Relaxed structures from a DFT study of the bcc Mo(110) / about 10 Å of melt-quenched W2B / bcc Mo(110) junction

They can include metastable forms and reference structures, such as a clean host or a free molecule. Learned potentials proposed many of the starting structures, and made any amorphous part.

The stack (B22Mo120W44), relaxed in r2SCAN under constraints:
186
Lattice="8.9117 0 0 -4.4559 9.4523 0 0 0 44" pbc="T T F"
Mo 2.228 0 6.5
Mo 6.684 0 6.5
Mo 0 1.575 6.5
Mo 4.456 1.575 6.5
Mo 2.228 3.151 6.5
Mo 6.684 3.151 6.5
Mo 0 4.726 6.5
Mo 4.456 4.726 6.5
Mo -2.228 6.302 6.5
Mo 2.228 6.302 6.5
Mo 0 7.877 6.5
Mo 4.456 7.877 6.5
Mo 0 0 8.728
Mo 4.456 0 8.728
Mo 2.228 1.575 8.728
Mo 6.684 1.575 8.728
Mo 0 3.151 8.728
Mo 4.456 3.151 8.728
Mo -2.228 4.726 8.728
Mo 2.228 4.726 8.728
Mo 0 6.302 8.728
Mo 4.456 6.302 8.728
Mo -2.228 7.877 8.728
Mo 2.228 7.877 8.728
Mo -2.223 6.301 10.949
Mo 0.005 7.878 10.948
Mo 4.449 7.878 10.948
Mo 2.223 0.007 10.952
Mo 6.688 0.001 10.96
Mo -0.002 1.583 10.964
Mo 4.456 1.581 10.961
Mo 6.686 3.147 10.96
Mo 2.223 3.153 10.97
Mo 0.005 4.723 10.967
Mo 4.451 4.724 10.961
Mo 2.226 6.296 10.964
Mo -2.231 7.901 13.127
Mo 4.46 0 13.165
Mo 8.895 0.004 13.179
Mo 2.21 1.601 13.196
Mo 6.69 1.564 13.194
Mo 4.452 3.146 13.197
Mo 0 3.156 13.22
Mo -2.221 4.711 13.165
Mo 2.223 4.718 13.237
Mo 0.027 6.286 13.192
Mo 4.441 6.301 13.178
Mo 2.228 7.862 13.18
Mo 2.207 0.075 15.32
Mo -2.206 6.357 15.256
Mo 4.466 1.552 15.378
Mo 4.477 4.709 15.389
Mo 4.416 7.836 15.394
Mo 0.027 7.858 15.357
Mo 2.223 9.418 15.431
Mo -0.024 1.55 15.48
Mo 6.694 3.126 15.473
Mo 2.205 3.203 15.532
Mo -0.02 4.696 15.503
Mo 2.247 6.283 15.5
B -2.151 4.937 16.823
W -2.16 8.041 17.41
W 4.513 3.04 17.549
W -0.051 9.396 17.544
B -0.234 2.163 17.609
W 4.456 9.283 17.637
W -0.225 6.25 17.659
W 4.996 6.17 17.695
W 2.226 1.658 17.792
W 2.071 7.778 17.8
W 6.582 1.306 17.9
W 2.749 5.04 17.979
W 6.95 3.839 18.627
W 0.585 3.962 18.619
B 4.302 1.477 19.119
B 4.842 4.467 19.112
B -2.666 9.304 19.286
B -3.277 7.602 19.392
B 3.036 9.376 19.401
W 0.186 1.642 19.809
B -0.87 5.459 19.875
W -0.999 7.706 19.882
B 4.651 8.957 19.877
W 3.455 7.196 19.979
B 3.699 4.958 20.277
W 1.023 9.31 20.299
B 6.937 1.662 20.44
W 1.236 5.924 20.374
W 2.179 3.46 20.642
W 5.887 5.685 20.631
W 5.117 2.909 20.67
W 2.899 1.014 20.819
W -0.871 3.668 21.346
W 3.407 9.302 21.632
W -3.025 8.411 21.667
W -0.91 6.305 22.254
W 3.64 5.725 22.409
W 0.527 1.729 22.741
W 1.678 7.44 22.662
W -0.268 9.041 22.75
W 6.235 1.367 22.942
W 3.579 2.566 22.924
W 1.368 4.421 22.938
W 5.959 4.287 23.037
B 5.721 6.602 22.988
B 2.344 0.639 23.201
B -1.265 2.96 23.634
B 0.464 5.999 23.924
W 3.891 8.34 23.951
B 3.514 4.347 24.241
B -1.957 6.005 24.186
W -2.427 8.221 24.441
B 1.45 0.893 24.853
W 4.923 5.922 25.093
W 3.816 1.042 25.175
W -0.608 4.461 25.198
W 2.18 6.049 25.217
W -0.689 1.512 25.26
W 5.755 2.909 25.262
W 1.823 3.069 25.28
W -0.215 7.454 25.261
W 1.726 9.193 25.269
B -1.985 6.171 25.905
B -3.862 9.127 25.861
B 3.644 4.342 26.046
B 3.639 7.654 26.087
Mo -2.891 7.621 27.343
Mo 1.575 1.248 27.364
Mo 6.009 4.537 27.391
Mo 6.014 1.357 27.489
Mo -0.659 2.921 27.503
Mo 1.618 4.449 27.528
Mo -0.615 9.135 27.503
Mo 3.787 2.797 27.581
Mo -0.523 6.009 27.583
Mo 1.632 7.622 27.561
Mo 3.77 6.017 27.671
Mo 3.729 9.238 27.657
Mo 3.788 1.275 29.743
Mo 1.567 2.865 29.746
Mo 6.035 2.884 29.744
Mo -0.656 4.453 29.738
Mo 6.051 6.035 29.741
Mo -0.663 7.613 29.732
Mo -2.88 9.191 29.733
Mo 8.264 1.335 29.754
Mo 3.817 4.43 29.788
Mo 1.586 6.027 29.807
Mo 3.831 7.621 29.811
Mo 1.554 9.197 29.785
Mo 1.579 1.302 31.98
Mo 6.03 1.307 31.98
Mo -0.65 2.884 31.985
Mo 3.802 2.875 31.986
Mo 1.577 4.452 31.987
Mo 6.037 4.458 31.982
Mo -0.656 6.029 31.985
Mo 3.815 6.031 32.004
Mo -2.869 7.606 31.985
Mo 1.573 7.606 31.986
Mo -0.658 9.181 31.987
Mo 3.806 9.19 31.994
Mo 3.806 1.305 34.218
Mo 8.261 1.305 34.218
Mo 1.578 2.881 34.218
Mo 6.033 2.881 34.218
Mo -0.65 4.456 34.218
Mo 3.806 4.456 34.218
Mo 1.578 6.031 34.218
Mo 6.033 6.031 34.218
Mo -0.65 7.607 34.218
Mo 3.806 7.607 34.218
Mo -2.878 9.182 34.218
Mo 1.578 9.182 34.218
Mo 1.578 1.305 36.446
Mo 6.033 1.305 36.446
Mo -0.65 2.881 36.446
Mo 3.806 2.881 36.446
Mo 1.578 4.456 36.446
Mo 6.033 4.456 36.446
Mo -0.65 6.031 36.446
Mo 3.806 6.031 36.446
Mo -2.878 7.607 36.446
Mo 1.578 7.607 36.446
Mo -0.65 9.182 36.446
Mo 3.806 9.182 36.446

The stack (B22Mo120W44), relaxed in r2SCAN under constraints:
186
Lattice="8.9117 0 0 -4.4559 9.4523 0 0 0 44" pbc="T T F"
Mo 2.228 0 6.5
Mo 6.684 0 6.5
Mo 0 1.575 6.5
Mo 4.456 1.575 6.5
Mo 2.228 3.151 6.5
Mo 6.684 3.151 6.5
Mo 0 4.726 6.5
Mo 4.456 4.726 6.5
Mo -2.228 6.302 6.5
Mo 2.228 6.302 6.5
Mo 0 7.877 6.5
Mo 4.456 7.877 6.5
Mo 0 0 8.728
Mo 4.456 0 8.728
Mo 2.228 1.575 8.728
Mo 6.684 1.575 8.728
Mo 0 3.151 8.728
Mo 4.456 3.151 8.728
Mo -2.228 4.726 8.728
Mo 2.228 4.726 8.728
Mo 0 6.302 8.728
Mo 4.456 6.302 8.728
Mo -2.228 7.877 8.728
Mo 2.228 7.877 8.728
Mo -0.004 1.573 10.948
Mo 4.45 1.58 10.95
Mo 2.229 3.157 10.956
Mo 6.68 3.153 10.956
Mo 0 4.73 10.963
Mo 4.453 4.73 10.97
Mo -2.234 6.297 10.961
Mo 2.238 6.303 10.975
Mo 0.002 7.875 10.96
Mo 4.46 7.871 10.962
Mo -2.228 9.449 10.95
Mo 2.231 9.45 10.954
Mo 2.221 1.58 13.148
Mo 6.656 1.583 13.162
Mo -0.007 3.172 13.163
Mo 4.443 3.165 13.197
Mo 2.243 4.73 13.215
Mo 6.665 4.74 13.208
Mo 0.006 6.303 13.187
Mo 4.47 6.302 13.245
Mo -2.23 7.844 13.184
Mo 2.256 7.871 13.206
Mo 4.456 9.433 13.168
Mo 0.018 9.451 13.158
Mo -0.035 1.591 15.294
Mo -2.17 9.311 15.279
Mo 6.676 0.04 15.384
Mo 4.399 1.56 15.413
Mo 2.246 3.099 15.415
Mo 6.623 3.214 15.392
Mo -0.016 4.772 15.372
Mo 2.279 6.33 15.45
Mo 0.035 7.84 15.385
Mo 4.452 4.716 15.531
Mo -2.266 6.296 15.559
Mo 4.484 7.911 15.609
B 8.345 0.281 17.044
W 0.031 3.19 17.415
W 1.793 0.994 17.453
W 6.592 1.772 17.53
W -0.027 9.33 17.521
W 2.158 4.705 17.633
W 0.089 6.401 17.62
W 2.407 8.096 17.768
W 4.126 2.905 17.918
W -2.152 4.755 17.876
W 4.355 6.095 17.879
W -2.484 7.789 18.226
B 3.294 1.017 19.083
W 8.424 0.617 19.229
B -1.128 2.972 19.271
B 2.187 6.4 19.333
B -1.29 6.368 19.456
W 1.482 2.475 19.572
B 1.698 0.045 19.792
W 5.543 0.858 19.799
B 5.804 5.934 19.782
W 0.389 4.897 19.865
W 5.635 3.525 20.043
W 0.438 7.769 20.074
W 4.171 7.522 20.225
W 3.341 4.649 20.262
B -1.721 5.166 20.732
W 3.474 1.912 21.127
W -2.142 7.663 21.202
W -1.011 2.767 21.463
W 2.777 9.355 21.594
W 0.901 0.695 21.8
W 2.071 6.488 21.799
B 0.39 9.358 21.813
W 1.611 3.623 22.125
W 5.387 5.497 22.124
B -0.038 7.718 22.402
W 5.67 1.914 22.591
W -0.387 5.362 22.565
B -2.782 8.74 23.112
W 4.217 7.688 23.205
W 3.883 3.739 23.387
B -0.04 3.27 23.533
W 3.387 0.524 23.57
W 1.509 8.802 23.807
B 0.365 6.918 24.039
W -1.927 6.997 23.98
W 6.794 3.887 24.095
W 7.964 1.218 24.18
W 2.197 5.6 24.435
W 1.773 2.362 24.657
W -3.226 8.968 25.308
B -0.208 3.151 25.368
W 4.972 5.643 25.432
W 4.72 2.266 25.535
W -0.46 5.51 25.683
W 3.189 8.087 25.673
W -0.306 8.58 25.718
B 3.132 3.989 25.758
B 1.238 7.047 25.794
B 7.132 2.427 25.863
B 2.871 0.927 26.038
B 1.288 4.033 26.008
B 6.542 0.75 26.135
B 6.355 3.985 26.327
B -2.141 7.135 26.286
Mo -0.158 1.059 27.029
Mo 2.272 5.659 27.376
Mo 2.261 2.568 27.572
Mo 4.581 7.278 27.737
Mo 4.455 4.066 27.782
Mo 4.418 0.858 27.876
Mo -0.129 3.933 27.856
Mo -0.096 7.115 27.905
Mo 2.112 8.756 27.928
Mo -2.237 8.873 27.867
Mo 6.551 2.402 27.972
Mo -2.272 5.583 27.953
Mo 2.151 0.924 30.021
Mo -0.043 2.439 29.998
Mo 2.18 4.043 29.962
Mo -0.01 5.589 30.035
Mo 4.369 5.618 30.006
Mo 2.198 7.153 30.016
Mo 4.404 8.792 29.996
Mo 6.644 0.851 30.094
Mo 4.368 2.471 30.056
Mo 6.616 4.026 30.122
Mo -2.281 7.205 30.102
Mo -0.074 8.751 30.1
Mo -0.049 0.888 32.262
Mo 4.392 0.887 32.27
Mo 2.166 2.464 32.255
Mo 6.624 2.458 32.284
Mo -0.044 4.032 32.258
Mo 4.384 4.043 32.265
Mo -2.283 5.617 32.273
Mo 2.179 5.606 32.254
Mo -0.044 7.178 32.275
Mo 4.397 7.188 32.262
Mo -2.295 8.771 32.28
Mo 2.175 8.754 32.279
Mo 2.172 0.883 34.498
Mo 6.628 0.883 34.498
Mo -0.056 2.459 34.498
Mo 4.4 2.459 34.498
Mo 2.172 4.034 34.498
Mo 6.628 4.034 34.498
Mo -0.056 5.609 34.498
Mo 4.4 5.609 34.498
Mo -2.284 7.185 34.498
Mo 2.172 7.185 34.498
Mo -0.056 8.76 34.498
Mo 4.4 8.76 34.498
Mo -0.056 0.883 36.726
Mo 4.4 0.883 36.726
Mo 2.172 2.459 36.726
Mo 6.628 2.459 36.726
Mo -0.056 4.034 36.726
Mo 4.4 4.034 36.726
Mo -2.284 5.609 36.726
Mo 2.172 5.609 36.726
Mo -0.056 7.185 36.726
Mo 4.4 7.185 36.726
Mo -2.284 8.76 36.726
Mo 2.172 8.76 36.726

The stack (B22Mo120W44), relaxed in r2SCAN under constraints:
186
Lattice="8.9117 0 0 -4.4559 9.4523 0 0 0 44" pbc="T T F"
Mo 2.228 0 6.5
Mo 6.684 0 6.5
Mo 0 1.575 6.5
Mo 4.456 1.575 6.5
Mo 2.228 3.151 6.5
Mo 6.684 3.151 6.5
Mo 0 4.726 6.5
Mo 4.456 4.726 6.5
Mo -2.228 6.302 6.5
Mo 2.228 6.302 6.5
Mo 0 7.877 6.5
Mo 4.456 7.877 6.5
Mo 0 0 8.728
Mo 4.456 0 8.728
Mo 2.228 1.575 8.728
Mo 6.684 1.575 8.728
Mo 0 3.151 8.728
Mo 4.456 3.151 8.728
Mo -2.228 4.726 8.728
Mo 2.228 4.726 8.728
Mo 0 6.302 8.728
Mo 4.456 6.302 8.728
Mo -2.228 7.877 8.728
Mo 2.228 7.877 8.728
Mo -0.008 4.728 10.945
Mo 4.454 4.724 10.94
Mo -2.233 6.307 10.939
Mo 2.224 6.307 10.946
Mo 2.233 0.004 10.983
Mo 6.685 0.006 10.979
Mo 0.004 1.577 10.98
Mo 4.451 1.57 10.978
Mo 2.232 3.142 10.953
Mo 6.684 3.142 10.958
Mo -0.007 7.887 10.965
Mo 4.463 7.895 10.958
Mo 2.197 4.719 13.127
Mo 6.671 4.712 13.14
Mo -0.014 6.31 13.142
Mo 4.453 6.322 13.111
Mo 0.023 0.01 13.246
Mo 6.678 1.568 13.235
Mo 0.006 3.116 13.178
Mo 4.453 3.114 13.174
Mo -2.234 7.897 13.215
Mo 2.232 7.909 13.174
Mo 4.452 0.021 13.257
Mo 2.246 1.554 13.257
Mo 4.369 4.748 15.218
Mo -0.015 4.672 15.287
Mo 2.251 6.348 15.291
Mo 6.679 3.15 15.429
Mo 2.237 3.16 15.434
Mo -2.281 6.257 15.353
Mo -0.005 7.915 15.386
Mo 4.487 7.905 15.438
Mo 6.711 0.004 15.473
Mo 0.038 1.566 15.502
Mo 4.47 1.638 15.678
Mo -2.181 9.44 15.695
B 4.217 6.227 16.931
B -1.744 4.75 17.009
W -0.011 6.172 17.317
W 2.29 4.923 17.511
W -0.08 3.198 17.647
W 2.354 7.77 17.614
W 5.069 4.066 17.711
W 6.81 1.38 17.772
W 2.43 2.031 17.915
W -2.418 7.184 17.895
W 0.004 9.143 17.883
W -4.389 9.442 17.851
B 4.717 1.88 18.016
B -2.215 9.342 18.253
B 0.526 4.883 19.083
W 4.292 6.549 19.15
B 4.118 2.806 19.312
B 1.576 3.573 19.348
B 3.333 4.253 19.256
W -1.765 4.725 19.309
B -1.387 8.439 19.548
B 3.247 0.727 19.595
W 0.136 6.911 19.758
W -0.629 1.661 20.164
W 2.576 8.706 20.165
W 5.577 1.654 20.255
W -3.239 9.255 20.503
W 2.251 5.484 20.741
W 4.914 4.39 20.784
W 2.622 2.421 20.94
W -2.249 6.834 20.909
W 0.123 3.996 21.124
B 6.84 3.114 21.342
W -0.217 9.113 21.376
B 1.289 7.393 21.46
B -1.869 4.839 21.711
W 4.16 7.124 21.842
B 3.884 9.362 22.022
B 2.476 0.61 22.369
B 3.676 5.016 22.498
W 6.652 1.137 22.845
W -0.224 6.344 22.798
W 0.569 1.652 22.892
W 4.695 3.047 23.087
B 2.746 2.105 23.226
W 2.116 7.985 23.29
W 1.863 4.191 23.38
W 5.756 5.616 23.376
W -3.055 8.442 23.428
W -1.263 3.576 23.45
B 3.389 6.071 23.856
W 4.152 0.481 23.966
B 0.19 7.68 24.62
W -0.129 0.866 25.348
B 6.516 4.323 25.253
W -1.49 6.294 25.349
W 5.964 2.244 25.429
W 2.414 2.464 25.429
W 1.705 6.047 25.416
W 4.396 7.458 25.444
W 4.222 4.579 25.464
W 0 3.821 25.598
W 1.844 9.02 25.662
W -1.919 8.889 25.799
B 4.205 1.007 26.238
B 0.156 7.509 26.378
Mo 6.572 4.264 27.552
Mo 2.128 4.218 27.701
Mo 4.315 5.852 27.746
Mo 4.362 8.951 27.743
Mo 2.165 1.079 27.818
Mo 6.565 1.097 27.818
Mo -0.078 2.566 27.792
Mo 4.356 2.703 27.782
Mo -0.087 5.776 27.826
Mo 2.119 7.379 27.839
Mo -2.329 7.346 27.85
Mo -0.079 8.973 28.006
Mo -0.096 1.084 30.009
Mo 2.135 2.669 30.005
Mo 6.583 2.677 29.999
Mo -0.112 4.218 29.998
Mo 4.364 4.259 29.984
Mo -2.337 5.799 30
Mo 2.134 5.8 30.012
Mo 4.355 7.389 30.013
Mo 4.365 1.122 30.084
Mo -0.102 7.354 30.093
Mo -2.342 8.961 30.055
Mo 2.157 8.963 30.058
Mo -0.096 2.659 32.24
Mo 4.36 2.669 32.248
Mo 2.131 4.234 32.23
Mo 6.585 4.235 32.234
Mo 4.359 5.808 32.243
Mo 2.126 1.086 32.256
Mo 6.591 1.087 32.256
Mo -0.099 5.802 32.253
Mo -2.333 7.379 32.256
Mo 2.135 7.384 32.256
Mo -0.097 8.961 32.266
Mo 4.36 8.962 32.25
Mo -0.097 1.083 34.481
Mo 4.359 1.083 34.481
Mo 2.131 2.659 34.481
Mo 6.587 2.659 34.481
Mo -0.097 4.234 34.481
Mo 4.359 4.234 34.481
Mo -2.325 5.809 34.481
Mo 2.131 5.809 34.481
Mo -0.097 7.385 34.481
Mo 4.359 7.385 34.481
Mo -2.325 8.96 34.481
Mo 2.131 8.96 34.481
Mo 2.131 1.083 36.709
Mo 6.587 1.083 36.709
Mo -0.097 2.659 36.709
Mo 4.359 2.659 36.709
Mo 2.131 4.234 36.709
Mo 6.587 4.234 36.709
Mo -0.097 5.809 36.709
Mo 4.359 5.809 36.709
Mo -2.325 7.385 36.709
Mo 2.131 7.385 36.709
Mo -0.097 8.96 36.709
Mo 4.359 8.96 36.709

One of the parted halves (BMo60), relaxed in r2SCAN with the first 24 atoms held:
61
Lattice="8.9117 0 0 -4.4559 9.4523 0 0 0 44" pbc="T T F"
Mo 2.228 0 6.5
Mo 6.684 0 6.5
Mo 0 1.575 6.5
Mo 4.456 1.575 6.5
Mo 2.228 3.151 6.5
Mo 6.684 3.151 6.5
Mo 0 4.726 6.5
Mo 4.456 4.726 6.5
Mo -2.228 6.302 6.5
Mo 2.228 6.302 6.5
Mo 0 7.877 6.5
Mo 4.456 7.877 6.5
Mo 0 0 8.728
Mo 4.456 0 8.728
Mo 2.228 1.575 8.728
Mo 6.684 1.575 8.728
Mo 0 3.151 8.728
Mo 4.456 3.151 8.728
Mo -2.228 4.726 8.728
Mo 2.228 4.726 8.728
Mo 0 6.302 8.728
Mo 4.456 6.302 8.728
Mo -2.228 7.877 8.728
Mo 2.228 7.877 8.728
Mo 6.684 0.006 10.96
Mo 0.005 1.579 10.953
Mo 4.451 1.58 10.951
Mo 2.228 3.152 10.958
Mo 6.684 3.153 10.956
Mo 0.004 4.729 10.964
Mo 4.452 4.728 10.964
Mo -2.229 6.303 10.956
Mo 2.228 6.303 10.958
Mo 0.004 7.877 10.951
Mo 4.451 7.878 10.953
Mo -2.228 9.449 10.96
Mo 0 0.003 13.191
Mo 4.456 0.003 13.187
Mo 6.682 1.537 13.158
Mo 2.23 1.595 13.192
Mo 0 3.15 13.212
Mo 4.457 3.153 13.21
Mo -2.228 4.729 13.179
Mo 2.228 4.73 13.232
Mo -0.002 6.306 13.211
Mo 4.456 6.309 13.212
Mo -2.226 7.922 13.158
Mo 2.225 7.864 13.193
Mo 2.234 0.011 15.288
Mo 0.028 1.584 15.328
Mo 4.429 1.586 15.331
Mo 6.686 3.078 15.319
Mo 2.228 3.179 15.336
Mo 2.228 6.283 15.336
Mo -2.23 6.383 15.319
Mo 0.027 7.875 15.331
Mo 4.428 7.878 15.328
Mo 2.221 9.45 15.289
Mo -0.072 4.728 15.447
Mo 4.528 4.735 15.446
B -2.225 4.73 16.58

One of the parted halves (B21Mo60W44), relaxed in r2SCAN with the first 24 atoms held:
125
Lattice="8.9117 0 0 -4.4559 9.4523 0 0 0 44" pbc="T T F"
Mo 3.806 1.305 34.218
Mo 8.261 1.305 34.218
Mo 1.578 2.881 34.218
Mo 6.033 2.881 34.218
Mo -0.65 4.456 34.218
Mo 3.806 4.456 34.218
Mo 1.578 6.031 34.218
Mo 6.033 6.031 34.218
Mo -0.65 7.607 34.218
Mo 3.806 7.607 34.218
Mo -2.878 9.182 34.218
Mo 1.578 9.182 34.218
Mo 1.578 1.305 36.446
Mo 6.033 1.305 36.446
Mo -0.65 2.881 36.446
Mo 3.806 2.881 36.446
Mo 1.578 4.456 36.446
Mo 6.033 4.456 36.446
Mo -0.65 6.031 36.446
Mo 3.806 6.031 36.446
Mo -2.878 7.607 36.446
Mo 1.578 7.607 36.446
Mo -0.65 9.182 36.446
Mo 3.806 9.182 36.446
W -2.328 8.152 17.135
W 4.596 3.053 17.481
B -0.294 2.136 17.637
W -0.594 6.286 17.74
W 4.281 9.251 17.691
W 5.423 6.033 17.798
W 4.077 0.05 17.901
W 6.512 1.239 17.997
W 2.167 1.998 18.001
W 2.928 5.109 18.095
W 1.647 7.805 18.149
W 0.579 4.093 18.509
W 6.983 3.706 18.698
B -2.648 9.36 19.038
B 4.859 4.418 19.09
B 4.159 1.827 19.155
B -3.27 7.657 19.278
B 2.985 9.415 19.453
W 0.191 1.676 19.832
W -1.023 7.71 19.827
B 4.65 8.991 19.802
B -0.913 5.446 19.895
W 3.438 7.234 19.949
B 3.688 4.986 20.228
B 6.899 1.755 20.321
W 1.19 5.95 20.393
W 0.979 9.431 20.383
W 2.171 3.49 20.61
W 5.85 5.722 20.62
W 2.878 1.016 20.71
W 5.087 2.988 20.793
W -0.889 3.69 21.337
W -3.058 8.42 21.618
W 3.402 9.347 21.602
W -0.927 6.352 22.234
W 3.631 5.663 22.387
W 0.534 1.729 22.719
W 1.672 7.431 22.68
W -0.285 9.044 22.721
W 3.554 2.556 22.935
W 1.341 4.412 22.946
W 6.248 1.383 23.002
B 5.686 6.624 22.985
W 5.995 4.312 23.068
B 2.338 0.64 23.177
B -1.218 2.99 23.627
B 0.427 5.986 23.922
W 3.899 8.238 23.868
B -1.941 6.023 24.183
B 3.498 4.334 24.25
W -2.434 8.238 24.423
B 1.451 0.895 24.855
W 4.924 5.911 25.096
W 3.819 1.03 25.179
W -0.616 4.459 25.233
W 2.165 6.033 25.216
W -0.684 1.516 25.255
W 5.757 2.903 25.271
W 1.814 3.065 25.286
W -0.221 7.459 25.256
W 1.747 9.179 25.26
B -3.9 9.106 25.833
B -1.989 6.181 25.908
B 3.634 4.341 26.049
B 3.635 7.666 26.063
Mo -2.896 7.625 27.34
Mo 1.577 1.243 27.368
Mo 6.006 4.536 27.399
Mo 6.012 1.352 27.489
Mo -0.659 2.918 27.506
Mo 1.615 4.449 27.536
Mo -0.613 9.137 27.505
Mo 3.781 2.796 27.582
Mo -0.526 6.013 27.587
Mo 1.634 7.621 27.554
Mo 3.77 6.021 27.665
Mo 3.731 9.237 27.656
Mo 3.787 1.276 29.745
Mo 1.565 2.864 29.745
Mo 6.034 2.884 29.744
Mo -0.658 4.453 29.741
Mo 6.05 6.036 29.74
Mo -0.662 7.614 29.732
Mo -2.88 9.19 29.734
Mo 8.263 1.335 29.756
Mo 3.816 4.431 29.789
Mo 1.586 6.028 29.806
Mo 3.829 7.621 29.812
Mo 1.556 9.196 29.784
Mo 1.578 1.301 31.981
Mo 6.029 1.307 31.98
Mo -0.65 2.884 31.984
Mo 3.801 2.875 31.986
Mo 1.576 4.452 31.988
Mo 6.036 4.458 31.983
Mo -0.657 6.03 31.984
Mo 3.815 6.032 32.003
Mo -2.87 7.606 31.985
Mo 1.572 7.606 31.986
Mo -0.658 9.181 31.987
Mo 3.805 9.189 31.994

One of the parted halves (B22Mo72W44), relaxed in r2SCAN with the first 24 atoms held:
138
Lattice="8.9117 0 0 -4.4559 9.4523 0 0 0 44" pbc="T T F"
Mo 2.228 0 6.5
Mo 6.684 0 6.5
Mo 0 1.575 6.5
Mo 4.456 1.575 6.5
Mo 2.228 3.151 6.5
Mo 6.684 3.151 6.5
Mo 0 4.726 6.5
Mo 4.456 4.726 6.5
Mo -2.228 6.302 6.5
Mo 2.228 6.302 6.5
Mo 0 7.877 6.5
Mo 4.456 7.877 6.5
Mo 0 0 8.728
Mo 4.456 0 8.728
Mo 2.228 1.575 8.728
Mo 6.684 1.575 8.728
Mo 0 3.151 8.728
Mo 4.456 3.151 8.728
Mo -2.228 4.726 8.728
Mo 2.228 4.726 8.728
Mo 0 6.302 8.728
Mo 4.456 6.302 8.728
Mo -2.228 7.877 8.728
Mo 2.228 7.877 8.728
Mo -0.005 1.573 10.948
Mo 4.449 1.58 10.951
Mo 2.228 3.156 10.956
Mo 6.679 3.153 10.957
Mo -0.001 4.729 10.964
Mo 4.452 4.729 10.97
Mo -2.235 6.297 10.962
Mo 2.237 6.303 10.976
Mo 0.001 7.875 10.961
Mo 4.46 7.87 10.963
Mo -2.228 9.449 10.951
Mo 2.23 9.449 10.954
Mo 2.219 1.579 13.149
Mo 6.655 1.581 13.162
Mo -0.009 3.171 13.164
Mo 4.441 3.165 13.197
Mo 2.241 4.729 13.215
Mo 6.664 4.739 13.209
Mo 0.004 6.302 13.189
Mo 4.468 6.302 13.245
Mo -2.232 7.845 13.186
Mo 2.255 7.869 13.207
Mo 4.455 9.433 13.169
Mo 0.016 9.45 13.16
Mo -0.036 1.588 15.297
Mo -2.175 9.312 15.285
Mo 6.676 0.036 15.384
Mo 4.397 1.558 15.412
Mo 2.242 3.1 15.415
Mo 6.619 3.213 15.393
Mo -0.017 4.769 15.372
Mo 0.033 7.84 15.387
Mo 4.448 4.715 15.532
Mo 2.278 6.327 15.451
Mo -2.269 6.295 15.559
Mo 4.481 7.907 15.611
B 8.347 0.276 17.045
W 0.023 3.186 17.419
W 1.797 1.003 17.461
W 6.592 1.766 17.525
W -0.03 9.336 17.525
W 2.154 4.698 17.638
W 0.089 6.397 17.611
W 2.414 8.092 17.775
W 4.13 2.91 17.9
W -2.15 4.757 17.871
W 4.353 6.087 17.889
W -2.483 7.796 18.23
B 3.295 1.029 19.093
W 8.419 0.607 19.232
B -1.132 2.961 19.282
B -1.286 6.368 19.448
B 2.195 6.398 19.352
W 1.464 2.466 19.592
B 1.691 0.039 19.796
W 5.538 0.871 19.799
B 5.812 5.937 19.78
W 0.393 4.901 19.863
W 5.62 3.53 20.02
W 0.44 7.771 20.043
W 4.172 7.51 20.241
W 3.322 4.633 20.274
B -1.722 5.153 20.71
W 3.443 1.905 21.156
W -2.138 7.656 21.206
W -1.025 2.759 21.476
W 2.777 9.357 21.589
W 0.898 0.661 21.814
W 2.057 6.491 21.829
B 0.38 9.37 21.779
W 1.578 3.623 22.141
W 5.422 5.467 22.121
B -0.055 7.732 22.362
W -0.411 5.344 22.545
W 5.646 1.937 22.576
B -2.804 8.689 23.133
W 4.209 7.621 23.238
W 3.841 3.784 23.376
W 3.399 0.433 23.555
B -0.058 3.303 23.587
W 1.534 8.807 23.769
B 0.373 6.925 23.917
W -1.907 6.969 24.015
W 6.772 3.857 24.133
W 7.976 1.201 24.163
W 2.165 5.737 24.526
W 1.763 2.304 24.608
W -3.197 8.905 25.341
B -0.217 3.109 25.435
W 4.726 2.192 25.499
W 5.005 5.606 25.487
B 3.179 3.964 25.665
W -0.389 5.506 25.718
W -0.192 8.501 25.725
B 7.049 2.349 25.845
W 3.166 8.067 25.754
B 2.943 0.831 25.916
B 1.35 4.038 25.951
B 6.428 0.613 26.117
B 6.366 3.916 26.347
B 1.291 6.97 26.334
B -2.095 7.081 26.355
Mo -0.22 1.117 26.907
Mo 2.323 2.515 27.305
Mo 2.477 5.521 27.294
Mo 4.719 7.248 27.611
Mo -0.064 3.878 27.709
Mo 4.503 3.962 27.717
Mo 4.394 0.801 27.817
Mo -2.202 8.935 27.794
Mo 6.48 2.26 27.914
Mo 1.929 8.529 27.892
Mo -2.272 5.435 27.987
Mo -0.27 6.983 27.989

One of the parted halves (Mo48), relaxed in r2SCAN with the first 24 atoms held:
48
Lattice="8.9117 0 0 -4.4559 9.4523 0 0 0 44" pbc="T T F"
Mo 2.172 0.883 34.498
Mo 6.628 0.883 34.498
Mo -0.056 2.459 34.498
Mo 4.4 2.459 34.498
Mo 2.172 4.034 34.498
Mo 6.628 4.034 34.498
Mo -0.056 5.609 34.498
Mo 4.4 5.609 34.498
Mo -2.284 7.185 34.498
Mo 2.172 7.185 34.498
Mo -0.056 8.76 34.498
Mo 4.4 8.76 34.498
Mo -0.056 0.883 36.726
Mo 4.4 0.883 36.726
Mo 2.172 2.459 36.726
Mo 6.628 2.459 36.726
Mo -0.056 4.034 36.726
Mo 4.4 4.034 36.726
Mo -2.284 5.609 36.726
Mo 2.172 5.609 36.726
Mo -0.056 7.185 36.726
Mo 4.4 7.185 36.726
Mo -2.284 8.76 36.726
Mo 2.172 8.76 36.726
Mo 2.172 0.883 30.127
Mo 6.628 0.883 30.127
Mo -0.056 2.458 30.127
Mo 4.4 2.459 30.127
Mo 2.172 4.034 30.127
Mo 6.628 4.034 30.127
Mo -0.055 5.609 30.127
Mo 4.4 5.609 30.127
Mo -2.284 7.184 30.127
Mo 2.173 7.185 30.127
Mo -0.056 8.76 30.127
Mo 4.4 8.76 30.127
Mo -0.056 0.883 32.263
Mo 4.4 0.883 32.263
Mo 2.172 2.458 32.263
Mo 6.628 2.459 32.263
Mo -0.056 4.034 32.264
Mo 4.4 4.034 32.263
Mo -2.284 5.609 32.263
Mo 2.172 5.609 32.263
Mo -0.056 7.185 32.263
Mo 4.4 7.185 32.263
Mo -2.284 8.76 32.263
Mo 2.172 8.76 32.263
